Relaxed crystal structures

La2PdGe (P21/m), relaxed in r2SCAN:
{"group": "P2_1/m", "cell": {"a": 6.127, "b": 4.494, "c": 8.376, "beta": 110.48}, "sites": [["La", "2e", 0.2255, 0.25, 0.417], ["La", "2e", 0.2339, 0.25, 0.9419], ["Pd", "2e", 0.6432, 0.25, 0.7892], ["Ge", "2e", 0.6706, 0.25, 0.2964]]}

PdPtIn2 (P-3m1), relaxed in r2SCAN:
{"group": "P-3m1", "cell": {"a": 4.091, "c": 5.604}, "sites": [["Pt", "1a", 0, 0, 0], ["Pd", "1b", 0, 0, 0.5], ["In", "2d", "1/3", "2/3", 0.2462]]}

PdPtIn2 (P4/mmm), relaxed in r2SCAN:
{"group": "P4/mmm", "cell": {"a": 3.295, "c": 6.471}, "sites": [["Pt", "1a", 0, 0, 0], ["Pd", "1b", 0, 0, 0.5], ["In", "2h", 0.5, 0.5, 0.2501]]}

PdPtIn2 (P4/mmm), relaxed in r2SCAN:
{"group": "P4/mmm", "cell": {"a": 4.584, "c": 3.342}, "sites": [["Pt", "1a", 0, 0, 0], ["Pd", "1c", 0.5, 0.5, 0], ["In", "2e", 0, 0.5, 0.5]]}

Pt2PdSi (Pnma), relaxed in r2SCAN:
{"group": "Pnma", "cell": {"a": 5.826, "b": 7.509, "c": 5.386}, "sites": [["Pt", "8d", 0.1785, 0.0508, 0.32], ["Pd", "4c", 0.0039, 0.25, 0.9083], ["Si", "4c", 0.8959, 0.25, 0.4743]]}

PdPtIn2 (P-3m1), relaxed in r2SCAN:
{"group": "P-3m1", "cell": {"a": 4.551, "c": 16.851}, "sites": [["Pd", "1a", 0, 0, 0], ["Pd", "2d", "1/3", "2/3", 0.0559], ["In", "2d", "1/3", "2/3", 0.8956], ["In", "2d", "1/3", "2/3", 0.2136], ["Pt", "2d", "1/3", "2/3", 0.7308], ["In", "2c", 0, 0, 0.3248], ["Pt", "2d", "1/3", "2/3", 0.3887], ["In", "2d", "1/3", "2/3", 0.5576], ["Pd", "1b", 0, 0, 0.5]]}

Pd3In2 (P-3m1), relaxed in r2SCAN:
{"group": "P-3m1", "cell": {"a": 4.465, "c": 5.465}, "sites": [["Pd", "1a", 0, 0, 0], ["Pd", "2d", "1/3", "2/3", 0.178], ["In", "2d", "1/3", "2/3", 0.6772]]}

IrPdGa2 (Fm-3m), relaxed in r2SCAN:
{"group": "Fm-3m", "cell": {"a": 6.106}, "sites": [["Ga", "8c", 0.25, 0.25, 0.25], ["Pd", "4b", 0.5, 0.5, 0.5], ["Ir", "4a", 0, 0, 0]]}

PdPtGa2 (Fm-3m), relaxed in r2SCAN:
{"group": "Fm-3m", "cell": {"a": 6.171}, "sites": [["Ga", "8c", 0.25, 0.25, 0.25], ["Pd", "4b", 0.5, 0.5, 0.5], ["Pt", "4a", 0, 0, 0]]}

BaPdPt2 (R-3m), relaxed in r2SCAN:
{"group": "R-3m", "cell": {"a": 5.545, "c": 27.383}, "sites": [["Ba", "3a", 0, 0, 0], ["Ba", "6c", 0, 0, 0.1405], ["Pd", "3b", 0, 0, 0.5], ["Pd", "6c", 0, 0, 0.3317], ["Pt", "18h", 0.5001, 0.4999, 0.0817]]}

BaPdPt2 (R-3m), relaxed in PBEsol:
{"group": "R-3m", "cell": {"a": 5.493, "c": 27.01}, "sites": [["Ba", "3a", 0, 0, 0], ["Ba", "6c", 0, 0, 0.1408], ["Pd", "3b", 0, 0, 0.5], ["Pd", "6c", 0, 0, 0.332], ["Pt", "18h", 0.5003, 0.4997, 0.0818]]}

LaPdPt2 (R-3m), relaxed in PBEsol:
{"group": "R-3m", "cell": {"a": 5.395, "c": 26.797}, "sites": [["La", "3a", 0, 0, 0], ["La", "6c", 0, 0, 0.139], ["Pd", "3b", 0, 0, 0.5], ["Pd", "6c", 0, 0, 0.333], ["Pt", "18h", 0.5011, 0.4989, 0.084]]}

BaPdPt2 (P63/mmc), relaxed in r2SCAN:
{"group": "P6_3/mmc", "cell": {"a": 5.546, "c": 18.252}, "sites": [["Ba", "2c", "1/3", "2/3", 0.25], ["Ba", "4f", "1/3", "2/3", 0.0398], ["Pd", "2a", 0, 0, 0], ["Pd", "2b", 0, 0, 0.25], ["Pd", "2d", "1/3", "2/3", 0.75], ["Pt", "12k", 0.8323, 0.6646, 0.1277]]}

BaPdPt2 (C2/m), relaxed in r2SCAN:
{"group": "C2/m", "cell": {"a": 9.457, "b": 5.444, "c": 13.756, "beta": 103.09}, "sites": [["Ba", "4i", 0.0528, 0, 0.1552], ["Ba", "4i", 0.1495, 0, 0.4482], ["Pd", "2d", 0, 0.5, 0.5], ["Pd", "4i", 0.2766, 0, 0.8376], ["Pd", "2b", 0, 0.5, 0], ["Pt", "4e", 0.25, 0.25, 0], ["Pt", "4i", 0.6069, 0, 0.3238], ["Pt", "8j", 0.3594, 0.2475, 0.3243]]}

BaPdPt2 (Cm), relaxed in r2SCAN:
{"group": "Cm", "cell": {"a": 9.697, "b": 5.54, "c": 9.609, "beta": 109.72}, "sites": [["Ba", "2a", 0, 0, 0], ["Ba", "2a", 0.1401, 0, 0.4221], ["Ba", "2a", 0.8583, 0, 0.5787], ["Pt", "2a", 0.4983, 0, 0.5018], ["Pd", "2a", 0.3291, 0, 0.9956], ["Pd", "2a", 0.6735, 0, 0.0083], ["Pd", "2a", 0.5829, 0, 0.2476], ["Pt", "4b", 0.3338, 0.25, 0.2493], ["Pt", "2a", 0.4177, 0, 0.7568], ["Pt", "4b", 0.6665, 0.2504, 0.7535]]}
